Relaxed structures from a DFT study of these cases:
- MoCl5 adsorbed on a full inhibitor layer of hexafluoroacetylacetone (enol) (bound by Hhfac + OH* → C5HO2F6* + H2O; 2.7 per nm²) on amorphous Al2O3 with 7.2 OH per nm²
- the reaction MoCl5 → MoCl4* + Cl* at a full inhibitor layer of hexafluoroacetylacetone (enol) (bound by Hhfac + OH* → C5HO2F6* + H2O; 2.7 per nm²) on amorphous Al2O3 with 7.2 OH per nm²
- the reaction O-H* + MoCl5 → O-MoCl4* + HCl at a full inhibitor layer of hexafluoroacetylacetone (enol) (bound by Hhfac + OH* → C5HO2F6* + H2O; 2.7 per nm²) on amorphous Al2O3 with 7.2 OH per nm²
- the reaction [C5HF6O2]* + MoCl5 → Cl* + [C5HF6O2]MoCl4* at a full inhibitor layer of hexafluoroacetylacetone (enol) (bound by Hhfac + OH* → C5HO2F6* + H2O; 2.7 per nm²) on amorphous Al2O3 with 7.2 OH per nm²
- MoCl5 adsorbed on a full inhibitor layer of hexafluoroacetylacetone (enol) (bound by Hhfac + OH* → C5HO2F6* + H2O; 2.7 per nm²), less one molecule per cell, on amorphous Al2O3 with 7.2 OH per nm²
- the reaction MoCl5 → MoCl4* + Cl* at a full inhibitor layer of hexafluoroacetylacetone (enol) (bound by Hhfac + OH* → C5HO2F6* + H2O; 2.7 per nm²), less one molecule per cell, on amorphous Al2O3 with 7.2 OH per nm²
- the reaction O-H* + MoCl5 → O-MoCl4* + HCl at a full inhibitor layer of hexafluoroacetylacetone (enol) (bound by Hhfac + OH* → C5HO2F6* + H2O; 2.7 per nm²), less one molecule per cell, on amorphous Al2O3 with 7.2 OH per nm²
- the reaction [C5HF6O2]* + MoCl5 → Cl* + [C5HF6O2]MoCl4 at a full inhibitor layer of hexafluoroacetylacetone (enol) (bound by Hhfac + OH* → C5HO2F6* + H2O; 2.7 per nm²), less one molecule per cell, on amorphous Al2O3 with 7.2 OH per nm²

They can include metastable forms and reference structures, such as a clean host or a free molecule. Learned potentials proposed many of the starting structures, and made any amorphous part.

A slab (Al36C10Cl5F12H14MoO63, net moment 1 μB), relaxed in r2SCAN+rVV10 with the first 52 atoms held:
141
Lattice="10.3634 0 0 -0.0736 10.699 0 0 0 30" pbc="T T F"
H 0.559 4.656 6
H 9.607 0.713 6.199
H 5.632 10.403 6.731
O 0.467 5.129 6.829
O 9.748 10.666 6.761
H 9.216 6.821 7.071
O 5.081 10.394 7.52
H 5.85 3.325 7.611
H 1.074 0.032 7.696
O 8.667 6.339 7.703
O 9.895 2.857 7.856
O 7.309 9.059 7.923
O 7.394 1.112 8.008
O 5.21 2.731 8.013
O 2.407 3.369 8.13
Al 9.449 4.684 8.081
Al 1.776 5.05 8.104
O 2.843 6.349 8.106
Al 8.641 10.293 8.097
O 1.708 0.529 8.281
Al 1.059 2.227 8.485
Al 5.694 1.061 8.626
O 7.882 4.029 8.639
O 9.609 8.793 8.656
Al 8.473 2.212 8.85
Al 5.698 9.097 8.78
Al 8.071 7.672 8.858
O 3.776 9.044 9.201
Al 3.864 3.176 9.336
O 0.419 4.942 9.326
O 9.387 0.712 9.424
Al 3.141 7.388 9.432
O 4.031 1.361 9.509
O 6.329 7.542 9.528
Al 2.936 10.63 9.5
O 5.972 10.427 9.972
Al 6.879 4.149 10.114
O 0.801 2.328 10.245
O 5.134 4.168 10.174
Al 10.305 8.272 10.16
O 1.593 7.613 10.329
O 9.011 7.104 10.36
O 7.605 2.534 10.503
O 2.728 4.054 10.619
Al 0.226 0.58 10.739
O 4.096 6.629 10.674
Al 0.954 4.024 10.781
O 1.936 10.629 10.955
O 7.274 5.504 11.122
Al 5.875 6.843 11.183
O 9.971 9.604 11.252
Al 4.009 4.947 11.604
Al 5.875 10.119 11.641
Al 8.889 5.926 11.695
O 10.075 4.567 11.958
Al 7.996 1.809 12.103
Al 2.005 7.296 12.074
O 9.717 1.303 12.201
O 6.38 8.455 12.194
O 2.473 5.663 12.548
O 4.383 10.537 12.51
O 6.868 0.538 12.593
O 5.245 5.966 12.608
O 0.307 7.464 12.686
Al 2.539 10.423 12.706
O 4.46 3.606 12.828
Al 10.101 9.162 12.904
O 2.749 8.555 13.059
O 7.577 3.1 13.195
O 2.267 1.472 13.258
O 8.639 5.957 13.495
O 0.876 10.254 13.568
Al 0.334 1.228 13.74
Al 3.476 2.539 13.825
Al 5.983 3.347 13.811
Al 9.735 4.396 13.829
Al 7.106 8.542 13.863
Al 5.35 0.237 14.041
O 8.849 8.608 13.979
Al 2.279 5.436 14.28
Al 5.161 6.175 14.304
O 0.144 2.889 14.357
Al 9.986 7.087 14.449
O 5.044 1.906 14.493
O 0.585 5.557 14.556
O 2.615 3.774 14.805
O 3.517 6.624 14.791
O 6.519 7.175 14.783
O 6.603 9.985 14.814
O 9.259 0.845 14.906
O 6.041 4.746 14.911
Al 2.866 8.363 14.924
O 3.748 10.045 14.92
H 1.724 3.38 15.01
Al 7.645 5.66 15.069
O 1.049 8.073 15.237
O 8.648 4.211 15.348
Al 9.127 2.53 15.633
H 3.485 10.532 15.725
Al 7.978 0.038 15.874
O 8.888 6.758 15.909
H 0.746 8.568 16.015
O 2.392 1.528 16.289
O 7.563 1.75 16.31
H 9.326 6.341 16.66
O 3.184 8.395 16.765
H 6.998 2.052 17.025
H 6.242 9.331 17.007
O 10.138 2.509 17.091
F 2.37 5.652 17.066
F 4.522 5.934 17.204
Cl 9.523 9.676 17.196
F 4.707 0.841 17.366
C 2.644 2.046 17.378
F 4.818 3.002 17.438
O 6.842 10.004 17.364
C 3.357 6.236 17.796
C 4.106 1.93 17.873
C 3.099 7.745 17.869
C 0.491 3.082 17.969
C 1.816 2.85 18.21
F 10.229 5.362 18.172
Cl 6.942 7.301 18.36
O 2.212 10.448 18.418
C 10.133 4.152 18.802
F 8.83 3.894 18.923
F 3.357 5.64 18.991
H 2.269 3.319 19.07
C 2.781 8.253 19.1
Mo 7.728 9.382 19.055
F 4.231 1.887 19.199
C 2.384 9.614 19.292
Cl 8.131 0.908 19.513
F 0.29 4.313 20.017
H 2.81 7.596 19.954
Cl 9.464 8.54 20.17
Cl 6.064 9.391 20.572
F 1.244 0.276 20.821
C 2.162 10.084 20.755
F 3.277 10.676 21.217
F 1.87 9.072 21.594

A slab (Al36C10Cl5F12H14MoO63, net moment 1 μB), relaxed in r2SCAN+rVV10 with the first 52 atoms held:
141
Lattice="10.3634 0 0 -0.0736 10.699 0 0 0 30" pbc="T T F"
H 0.559 4.656 6
H 9.607 0.713 6.199
H 5.632 10.403 6.731
O 0.467 5.129 6.829
O 9.748 10.666 6.761
H 9.216 6.821 7.071
O 5.081 10.394 7.52
H 5.85 3.325 7.611
H 1.074 0.032 7.696
O 8.667 6.339 7.703
O 9.895 2.857 7.856
O 7.309 9.059 7.923
O 7.394 1.112 8.008
O 5.21 2.731 8.013
O 2.407 3.369 8.13
Al 9.449 4.684 8.081
Al 1.776 5.05 8.104
O 2.843 6.349 8.106
Al 8.641 10.293 8.097
O 1.708 0.529 8.281
Al 1.059 2.227 8.485
Al 5.694 1.061 8.626
O 7.882 4.029 8.639
O 9.609 8.793 8.656
Al 8.473 2.212 8.85
Al 5.698 9.097 8.78
Al 8.071 7.672 8.858
O 3.776 9.044 9.201
Al 3.864 3.176 9.336
O 0.419 4.942 9.326
O 9.387 0.712 9.424
Al 3.141 7.388 9.432
O 4.031 1.361 9.509
O 6.329 7.542 9.528
Al 2.936 10.63 9.5
O 5.972 10.427 9.972
Al 6.879 4.149 10.114
O 0.801 2.328 10.245
O 5.134 4.168 10.174
Al 10.305 8.272 10.16
O 1.593 7.613 10.329
O 9.011 7.104 10.36
O 7.605 2.534 10.503
O 2.728 4.054 10.619
Al 0.226 0.58 10.739
O 4.096 6.629 10.674
Al 0.954 4.024 10.781
O 1.936 10.629 10.955
O 7.274 5.504 11.122
Al 5.875 6.843 11.183
O 9.971 9.604 11.252
Al 4.009 4.947 11.604
Al 8.885 5.923 11.693
Al 5.924 10.135 11.661
O 10.074 4.567 11.963
Al 8.053 1.79 12.075
Al 1.992 7.296 12.079
O 9.786 1.339 12.201
O 6.355 8.427 12.182
O 7.1 0.413 12.52
O 2.446 5.657 12.547
O 5.237 5.955 12.605
O 4.427 10.525 12.574
O 0.286 7.487 12.702
Al 2.545 10.399 12.699
O 4.469 3.59 12.814
Al 10.067 9.191 12.91
O 2.753 8.54 13.072
O 2.288 1.459 13.249
O 7.586 3.054 13.188
O 8.641 5.954 13.506
O 0.892 10.243 13.545
Al 0.408 1.238 13.724
Al 3.477 2.547 13.815
Al 5.99 3.298 13.792
Al 9.74 4.382 13.83
Al 7.053 8.531 13.839
O 8.806 8.651 14.003
Al 5.164 0.153 14.213
Al 2.258 5.428 14.284
Al 5.149 6.144 14.305
O 0.185 2.893 14.372
Al 9.967 7.089 14.428
O 5.027 1.878 14.484
O 0.56 5.563 14.575
O 2.594 3.763 14.789
O 3.504 6.599 14.783
O 6.521 7.14 14.764
O 6.519 9.965 14.822
O 9.372 0.822 14.895
H 1.682 3.368 14.946
O 6.037 4.705 14.887
Al 2.821 8.325 14.951
O 3.605 10.051 14.98
Al 7.625 5.603 15.061
O 1 8.082 15.24
O 8.653 4.18 15.332
Al 7.96 10.696 15.645
Al 9.165 2.504 15.653
H 3.265 10.566 15.749
O 8.843 6.768 15.942
O 7.577 1.644 16.241
H 8.339 7.543 16.249
H 0.832 8.262 16.181
O 2.363 1.451 16.254
O 3.127 8.31 16.759
H 6.974 1.904 16.943
O 8.395 9.602 16.97
O 10.115 2.449 17.13
F 2.382 5.641 17.123
F 4.551 5.812 17.121
F 4.799 0.946 17.181
F 4.745 3.107 17.189
C 2.653 2.007 17.321
H 9.694 6.87 17.269
C 4.151 2.005 17.711
C 3.445 6.175 17.794
C 3.274 7.693 17.876
C 0.494 2.974 18.022
C 1.836 2.775 18.19
Cl 6.75 7.524 18.203
Cl 0.008 7.566 18.215
F 9.247 4.664 18.332
O 2.668 10.446 18.43
Mo 8.275 9.287 18.767
F 4.378 2.023 19.019
H 2.309 3.236 19.044
C 10.099 3.868 19.012
F 3.494 5.578 18.982
C 3.229 8.254 19.118
Cl 6.702 0.003 19.343
Cl 10.01 0.07 19.337
C 2.909 9.634 19.309
F 0.549 4.649 19.728
F 9.365 3.139 19.857
H 3.383 7.629 19.984
Cl 8.53 8.208 20.769
C 2.827 10.085 20.789
F 2.562 0.668 20.894
F 4.012 9.91 21.401
F 1.917 9.349 21.452

A slab (Al36C10Cl4F12H13MoO63, net moment 1 μB), relaxed in r2SCAN+rVV10 with the first 52 atoms held:
139
Lattice="10.3634 0 0 -0.0736 10.699 0 0 0 30" pbc="T T F"
H 0.559 4.656 6
H 9.607 0.713 6.199
H 5.632 10.403 6.731
O 0.467 5.129 6.829
O 9.748 10.666 6.761
H 9.216 6.821 7.071
O 5.081 10.394 7.52
H 5.85 3.325 7.611
H 1.074 0.032 7.696
O 8.667 6.339 7.703
O 9.895 2.857 7.856
O 7.309 9.059 7.923
O 7.394 1.112 8.008
O 5.21 2.731 8.013
O 2.407 3.369 8.13
Al 9.449 4.684 8.081
Al 1.776 5.05 8.104
O 2.843 6.349 8.106
Al 8.641 10.293 8.097
O 1.708 0.529 8.281
Al 1.059 2.227 8.485
Al 5.694 1.061 8.626
O 7.882 4.029 8.639
O 9.609 8.793 8.656
Al 8.473 2.212 8.85
Al 5.698 9.097 8.78
Al 8.071 7.672 8.858
O 3.776 9.044 9.201
Al 3.864 3.176 9.336
O 0.419 4.942 9.326
O 9.387 0.712 9.424
Al 3.141 7.388 9.432
O 4.031 1.361 9.509
O 6.329 7.542 9.528
Al 2.936 10.63 9.5
O 5.972 10.427 9.972
Al 6.879 4.149 10.114
O 0.801 2.328 10.245
O 5.134 4.168 10.174
Al 10.305 8.272 10.16
O 1.593 7.613 10.329
O 9.011 7.104 10.36
O 7.605 2.534 10.503
O 2.728 4.054 10.619
Al 0.226 0.58 10.739
O 4.096 6.629 10.674
Al 0.954 4.024 10.781
O 1.936 10.629 10.955
O 7.274 5.504 11.122
Al 5.875 6.843 11.183
O 9.971 9.604 11.252
Al 4.009 4.947 11.604
Al 8.882 5.928 11.699
Al 5.941 10.128 11.664
O 10.077 4.574 11.968
Al 8.062 1.787 12.065
Al 1.977 7.298 12.088
O 9.8 1.356 12.189
O 6.358 8.415 12.177
O 7.15 0.385 12.506
O 2.446 5.659 12.544
O 5.23 5.954 12.609
O 4.429 10.518 12.566
O 0.278 7.498 12.731
Al 2.541 10.386 12.699
O 4.476 3.588 12.808
Al 10.052 9.196 12.915
O 2.75 8.529 13.09
O 2.293 1.458 13.238
O 7.578 3.032 13.187
O 8.638 5.971 13.506
O 0.888 10.245 13.541
Al 0.425 1.251 13.7
Al 3.475 2.554 13.798
Al 5.992 3.29 13.796
Al 9.753 4.402 13.837
Al 7.039 8.499 13.84
O 8.784 8.696 14.021
Al 5.102 0.141 14.219
Al 2.264 5.423 14.276
Al 5.142 6.128 14.311
O 0.205 2.904 14.373
O 5.009 1.87 14.484
Al 9.962 7.1 14.484
O 0.575 5.569 14.578
O 9.375 0.842 14.836
O 2.591 3.757 14.783
O 3.498 6.585 14.809
O 6.499 7.131 14.772
O 6.458 9.944 14.787
H 1.664 3.368 14.908
O 6.043 4.694 14.889
Al 2.806 8.318 14.976
O 3.543 10.071 14.974
Al 7.632 5.621 15.066
O 8.65 4.168 15.318
O 0.997 8.083 15.298
Al 7.998 0.018 15.47
Al 9.153 2.498 15.622
H 3.169 10.617 15.708
O 8.832 6.747 15.913
O 7.536 1.632 16.138
H 0.821 8.225 16.248
O 2.327 1.431 16.251
H 6.909 1.865 16.827
H 9.242 6.501 16.753
O 3.167 8.328 16.775
O 8.395 9.686 16.857
O 10.048 2.367 17.14
F 4.944 6.105 17.12
F 4.758 0.947 17.198
F 4.709 3.112 17.226
C 2.612 2.009 17.305
F 2.835 5.586 17.305
C 4.104 2.004 17.722
C 3.833 6.308 17.867
C 3.447 7.786 17.906
C 0.437 2.952 17.992
C 1.785 2.802 18.145
F 9.273 4.725 18.24
Cl 0.06 7.853 18.358
O 2.479 10.455 18.428
Mo 8.493 9.249 18.543
F 4.304 2.002 19.036
H 2.256 3.306 18.976
C 10.033 3.862 18.955
F 4.071 5.779 19.065
Cl 7.353 7.365 19.122
C 3.395 8.387 19.129
C 2.898 9.717 19.304
Cl 6.674 10.475 19.255
F 9.198 3.146 19.716
F 0.461 4.579 19.752
Cl 9.772 10.557 19.869
H 3.683 7.823 20.002
C 2.875 10.213 20.773
F 2.436 0.74 20.87
F 4.117 10.237 21.287
F 2.138 9.387 21.537

A slab (Al36C10F12H14O63), relaxed in r2SCAN+rVV10 with the first 52 atoms held:
135
Lattice="10.3634 0 0 -0.0736 10.699 0 0 0 30" pbc="T T F"
H 0.559 4.656 6
H 9.607 0.713 6.199
H 5.632 10.403 6.731
O 0.467 5.129 6.829
O 9.748 10.666 6.761
H 9.216 6.821 7.071
O 5.081 10.394 7.52
H 5.85 3.325 7.611
H 1.074 0.032 7.696
O 8.667 6.339 7.703
O 9.895 2.857 7.856
O 7.309 9.059 7.923
O 7.394 1.112 8.008
O 5.21 2.731 8.013
O 2.407 3.369 8.13
Al 9.449 4.684 8.081
Al 1.776 5.05 8.104
O 2.843 6.349 8.106
Al 8.641 10.293 8.097
O 1.708 0.529 8.281
Al 1.059 2.227 8.485
Al 5.694 1.061 8.626
O 7.882 4.029 8.639
O 9.609 8.793 8.656
Al 8.473 2.212 8.85
Al 5.698 9.097 8.78
Al 8.071 7.672 8.858
O 3.776 9.044 9.201
Al 3.864 3.176 9.336
O 0.419 4.942 9.326
O 9.387 0.712 9.424
Al 3.141 7.388 9.432
O 4.031 1.361 9.509
O 6.329 7.542 9.528
Al 2.936 10.63 9.5
O 5.972 10.427 9.972
Al 6.879 4.149 10.114
O 0.801 2.328 10.245
O 5.134 4.168 10.174
Al 10.305 8.272 10.16
O 1.593 7.613 10.329
O 9.011 7.104 10.36
O 7.605 2.534 10.503
O 2.728 4.054 10.619
Al 0.226 0.58 10.739
O 4.096 6.629 10.674
Al 0.954 4.024 10.781
O 1.936 10.629 10.955
O 7.274 5.504 11.122
Al 5.875 6.843 11.183
O 9.971 9.604 11.252
Al 4.009 4.947 11.604
Al 5.891 10.105 11.636
Al 8.882 5.936 11.7
O 10.06 4.583 11.928
Al 8.003 1.817 12.09
Al 1.999 7.275 12.081
O 9.718 1.298 12.214
O 6.392 8.444 12.196
O 4.397 10.514 12.5
O 6.874 0.548 12.582
O 2.487 5.658 12.57
O 5.24 5.973 12.624
O 0.303 7.455 12.701
Al 2.553 10.42 12.696
O 4.515 3.568 12.765
Al 10.103 9.144 12.897
O 7.605 3.132 13.148
O 2.741 8.555 13.052
O 2.358 1.411 13.354
O 8.65 5.943 13.513
O 0.859 10.256 13.562
Al 0.357 1.234 13.734
Al 6.012 3.349 13.768
Al 9.739 4.384 13.787
Al 3.515 2.593 13.853
Al 7.089 8.513 13.88
Al 5.384 0.254 14.004
O 8.839 8.642 13.976
O 0.423 2.975 14.092
Al 2.306 5.369 14.317
Al 5.167 6.141 14.333
O 5.097 1.912 14.501
H 1.306 3.265 14.509
Al 10.02 7.074 14.495
O 0.591 5.54 14.558
O 2.707 3.778 14.83
O 6.527 7.146 14.804
O 6.617 9.997 14.789
O 6.088 4.716 14.916
O 3.526 6.604 14.851
Al 2.879 8.334 14.887
O 3.852 9.98 14.921
O 9.341 1.059 14.983
Al 7.686 5.628 15.082
O 8.72 4.112 15.286
O 1.074 8.071 15.25
Al 8.053 10.641 15.668
H 3.825 10.25 15.848
O 8.894 6.734 15.952
Al 9.001 2.563 16.097
H 0.896 8.427 16.151
H 8.575 7.58 16.347
O 7.579 1.471 16.524
O 3.21 8.43 16.737
O 0.356 2.301 16.803
O 8.462 9.371 16.754
F 2.917 1.803 16.92
H 6.981 1.612 17.259
H 9.243 9.445 17.32
F 4.886 6.264 17.448
C 1.006 3.09 17.55
O 0.671 9.138 17.714
C 2.463 2.686 17.817
O 8.619 3.525 17.76
F 3.278 3.743 17.837
C 3.345 8.005 17.922
F 5.693 8.225 17.892
C 0.481 4.187 18.217
C 4.715 7.366 18.205
C 9.454 4.3 18.294
F 7.733 5.89 18.623
H 1.12 4.858 18.769
C 1.202 8.801 18.778
F 2.534 2.091 19.025
C 2.444 8.144 18.956
C 8.842 5.395 19.178
F 9.7 6.406 19.379
F 4.867 7.002 19.483
H 2.731 7.83 19.947
F 9.508 9.328 19.852
C 0.458 9.227 20.065
F 8.514 4.887 20.375
F 0.908 10.438 20.447
F 0.657 8.378 21.082

A slab (Al36C10F12H14O63), relaxed in r2SCAN+rVV10 with the first 52 atoms held:
135
Lattice="10.3634 0 0 -0.0736 10.699 0 0 0 30" pbc="T T F"
H 0.559 4.656 6
H 9.607 0.713 6.199
H 5.632 10.403 6.731
O 0.467 5.129 6.829
O 9.748 10.666 6.761
H 9.216 6.821 7.071
O 5.081 10.394 7.52
H 5.85 3.325 7.611
H 1.074 0.032 7.696
O 8.667 6.339 7.703
O 9.895 2.857 7.856
O 7.309 9.059 7.923
O 7.394 1.112 8.008
O 5.21 2.731 8.013
O 2.407 3.369 8.13
Al 9.449 4.684 8.081
Al 1.776 5.05 8.104
O 2.843 6.349 8.106
Al 8.641 10.293 8.097
O 1.708 0.529 8.281
Al 1.059 2.227 8.485
Al 5.694 1.061 8.626
O 7.882 4.029 8.639
O 9.609 8.793 8.656
Al 8.473 2.212 8.85
Al 5.698 9.097 8.78
Al 8.071 7.672 8.858
O 3.776 9.044 9.201
Al 3.864 3.176 9.336
O 0.419 4.942 9.326
O 9.387 0.712 9.424
Al 3.141 7.388 9.432
O 4.031 1.361 9.509
O 6.329 7.542 9.528
Al 2.936 10.63 9.5
O 5.972 10.427 9.972
Al 6.879 4.149 10.114
O 0.801 2.328 10.245
O 5.134 4.168 10.174
Al 10.305 8.272 10.16
O 1.593 7.613 10.329
O 9.011 7.104 10.36
O 7.605 2.534 10.503
O 2.728 4.054 10.619
Al 0.226 0.58 10.739
O 4.096 6.629 10.674
Al 0.954 4.024 10.781
O 1.936 10.629 10.955
O 7.274 5.504 11.122
Al 5.875 6.843 11.183
O 9.971 9.604 11.252
Al 4.009 4.947 11.604
Al 5.884 10.112 11.639
Al 8.889 5.937 11.71
O 10.06 4.547 11.958
Al 8.009 1.815 12.091
Al 1.987 7.262 12.077
O 9.74 1.328 12.209
O 6.375 8.452 12.203
O 4.382 10.529 12.5
O 6.871 0.555 12.575
O 2.475 5.646 12.566
O 5.234 5.971 12.621
O 0.277 7.424 12.671
Al 2.546 10.398 12.682
O 4.505 3.575 12.781
Al 10.093 9.121 12.894
O 2.741 8.533 13.045
O 7.622 3.111 13.191
O 2.3 1.429 13.31
O 8.615 5.923 13.517
O 0.879 10.22 13.53
Al 0.389 1.195 13.711
Al 3.485 2.582 13.827
Al 6.007 3.34 13.791
Al 9.683 4.379 13.815
Al 7.073 8.523 13.894
Al 5.356 0.243 14.02
O 8.823 8.615 13.955
Al 2.265 5.361 14.31
Al 5.143 6.145 14.328
O 0.288 2.903 14.37
O 5.06 1.907 14.496
O 0.552 5.52 14.538
Al 9.98 7.061 14.491
H 1.277 3.26 14.656
O 2.576 3.724 14.779
O 6.492 7.155 14.805
O 6.606 10.017 14.798
O 9.359 0.91 14.9
O 6.055 4.72 14.92
O 3.495 6.575 14.858
Al 2.841 8.317 14.89
O 3.848 9.957 14.912
Al 7.652 5.639 15.115
O 1.038 8.045 15.213
O 8.666 4.137 15.351
Al 8.022 10.662 15.71
Al 9.196 2.511 15.794
H 3.839 10.196 15.848
O 8.857 6.758 15.938
H 0.869 8.295 16.16
F 1.494 0.646 16.271
H 8.546 7.595 16.353
O 7.697 1.601 16.454
O 3.094 8.45 16.73
O 8.367 9.388 16.798
F 3.224 1.772 16.921
H 7.163 1.83 17.216
O 10.269 2.521 17.19
C 2.001 1.348 17.305
H 9.171 9.367 17.337
F 4.93 6.402 17.483
C 1.075 2.5 17.72
F 5.597 8.449 17.748
O 0.484 8.764 17.7
C 3.282 8.042 17.921
C 4.709 7.542 18.179
F 2.205 0.484 18.311
C 1.566 3.321 18.682
C 1.063 8.573 18.776
O 10.143 4.894 18.91
C 2.384 8.095 18.959
H 2.552 3.105 19.072
C 0.832 4.413 19.274
F 4.957 7.285 19.461
F 10.161 10.219 19.881
H 2.716 7.836 19.951
C 0.228 8.95 20.02
F 9.517 8.165 20.115
F 2.821 5.227 20.348
C 1.51 4.961 20.559
F 0.932 6.076 20.994
F 0.917 8.875 21.162
F 1.446 4.044 21.542

A slab (Al36C5ClF6H13O61), relaxed in r2SCAN+rVV10 with the first 52 atoms held:
122
Lattice="10.3634 0 0 -0.0736 10.699 0 0 0 30" pbc="T T F"
H 0.559 4.656 6
H 9.607 0.713 6.199
H 5.632 10.403 6.731
O 0.467 5.129 6.829
O 9.748 10.666 6.761
H 9.216 6.821 7.071
O 5.081 10.394 7.52
H 5.85 3.325 7.611
H 1.074 0.032 7.696
O 8.667 6.339 7.703
O 9.895 2.857 7.856
O 7.309 9.059 7.923
O 7.394 1.112 8.008
O 5.21 2.731 8.013
O 2.407 3.369 8.13
Al 9.449 4.684 8.081
Al 1.776 5.05 8.104
O 2.843 6.349 8.106
Al 8.641 10.293 8.097
O 1.708 0.529 8.281
Al 1.059 2.227 8.485
Al 5.694 1.061 8.626
O 7.882 4.029 8.639
O 9.609 8.793 8.656
Al 8.473 2.212 8.85
Al 5.698 9.097 8.78
Al 8.071 7.672 8.858
O 3.776 9.044 9.201
Al 3.864 3.176 9.336
O 0.419 4.942 9.326
O 9.387 0.712 9.424
Al 3.141 7.388 9.432
O 4.031 1.361 9.509
O 6.329 7.542 9.528
Al 2.936 10.63 9.5
O 5.972 10.427 9.972
Al 6.879 4.149 10.114
O 0.801 2.328 10.245
O 5.134 4.168 10.174
Al 10.305 8.272 10.16
O 1.593 7.613 10.329
O 9.011 7.104 10.36
O 7.605 2.534 10.503
O 2.728 4.054 10.619
Al 0.226 0.58 10.739
O 4.096 6.629 10.674
Al 0.954 4.024 10.781
O 1.936 10.629 10.955
O 7.274 5.504 11.122
Al 5.875 6.843 11.183
O 9.971 9.604 11.252
Al 4.009 4.947 11.604
Al 5.887 10.109 11.634
Al 8.889 5.933 11.708
O 10.064 4.55 11.961
Al 8.003 1.82 12.093
Al 1.991 7.264 12.081
O 9.733 1.328 12.207
O 6.377 8.446 12.189
O 4.383 10.524 12.482
O 6.864 0.56 12.573
O 2.48 5.65 12.576
O 5.234 5.971 12.619
O 0.284 7.433 12.681
Al 2.549 10.403 12.696
O 4.508 3.572 12.769
Al 10.095 9.127 12.895
O 2.743 8.533 13.054
O 7.606 3.111 13.189
O 2.292 1.438 13.308
O 8.622 5.927 13.515
O 0.875 10.229 13.54
Al 0.378 1.206 13.711
Al 3.473 2.598 13.816
Al 5.997 3.34 13.795
Al 9.699 4.386 13.827
Al 7.07 8.511 13.875
Al 5.354 0.259 13.996
O 8.819 8.62 13.952
Al 2.271 5.366 14.326
Al 5.136 6.147 14.324
O 0.293 2.911 14.362
O 5.04 1.91 14.495
O 0.557 5.533 14.55
Al 9.979 7.068 14.496
H 1.252 3.25 14.681
O 2.604 3.739 14.788
O 6.494 7.148 14.793
O 6.575 9.993 14.765
O 9.355 0.913 14.909
O 6.045 4.722 14.924
O 3.498 6.594 14.871
Al 2.834 8.333 14.9
O 3.758 10.036 14.872
Al 7.648 5.64 15.099
O 1.03 8.061 15.233
O 8.659 4.139 15.346
H 3.654 10.428 15.748
Al 7.991 10.653 15.678
Al 9.145 2.503 15.828
O 8.848 6.763 15.94
H 0.862 8.352 16.16
H 8.531 7.61 16.334
O 7.581 1.591 16.354
O 3.099 8.439 16.736
O 8.343 9.38 16.771
H 7.035 1.769 17.122
H 9.13 9.423 17.335
F 5.619 8.097 17.485
F 5.341 10.257 17.461
Cl 0.044 2.441 17.551
O 0.528 9.071 17.71
C 3.437 8.942 17.853
C 4.95 9.089 18.061
C 1.189 9.453 18.678
C 2.6 9.415 18.833
F 5.309 9.168 19.34
F 9.491 10.214 19.594
H 3.03 9.797 19.747
C 0.41 10.016 19.89
F 1.008 0.473 20.317
F 0.474 9.138 20.909

A molecule (C5Cl4F6HMoO2, net moment 1 μB), relaxed in r2SCAN+rVV10:
19
C5Cl4F6HMoO2
O -1.465 0.468 0.178
C -0.43 1.093 0.54
C 0.882 0.662 0.386
C 1.142 -0.579 -0.181
O 0.281 -1.389 -0.623
C 2.58 -1.093 -0.304
F 2.728 -2.205 0.421
F 3.466 -0.188 0.126
F 2.856 -1.38 -1.578
C -0.735 2.434 1.216
F 0.386 3.084 1.55
F -1.442 3.21 0.392
F -1.451 2.232 2.325
H 1.695 1.277 0.734
Mo -1.761 -1.288 -0.848
Cl -1.74 -3.232 -1.961
Cl -1.806 -2.24 1.256
Cl -1.225 0.01 -2.69
Cl -3.96 -0.875 -0.939

A molecule (C5Cl4F6HMoO2, net moment 1 μB), relaxed in r2SCAN+rVV10:
19
C5Cl4F6HMoO2
O -1.448 -0.109 0.533
C -0.519 0.587 1.029
C 0.779 0.681 0.545
C 1.153 -0.035 -0.585
O 0.409 -0.799 -1.26
C 2.583 0.059 -1.129
F 3.148 -1.151 -1.134
F 3.34 0.875 -0.388
F 2.564 0.522 -2.381
C -0.946 1.369 2.276
F 0.062 2.096 2.77
F -1.952 2.192 1.975
F -1.359 0.524 3.223
H 1.497 1.308 1.048
Mo -1.561 -1.361 -1.093
Cl -1.357 -2.648 -2.914
Cl -1.954 0.598 -2.258
Cl -3.715 -1.769 -0.635
Cl -0.724 -2.937 0.378
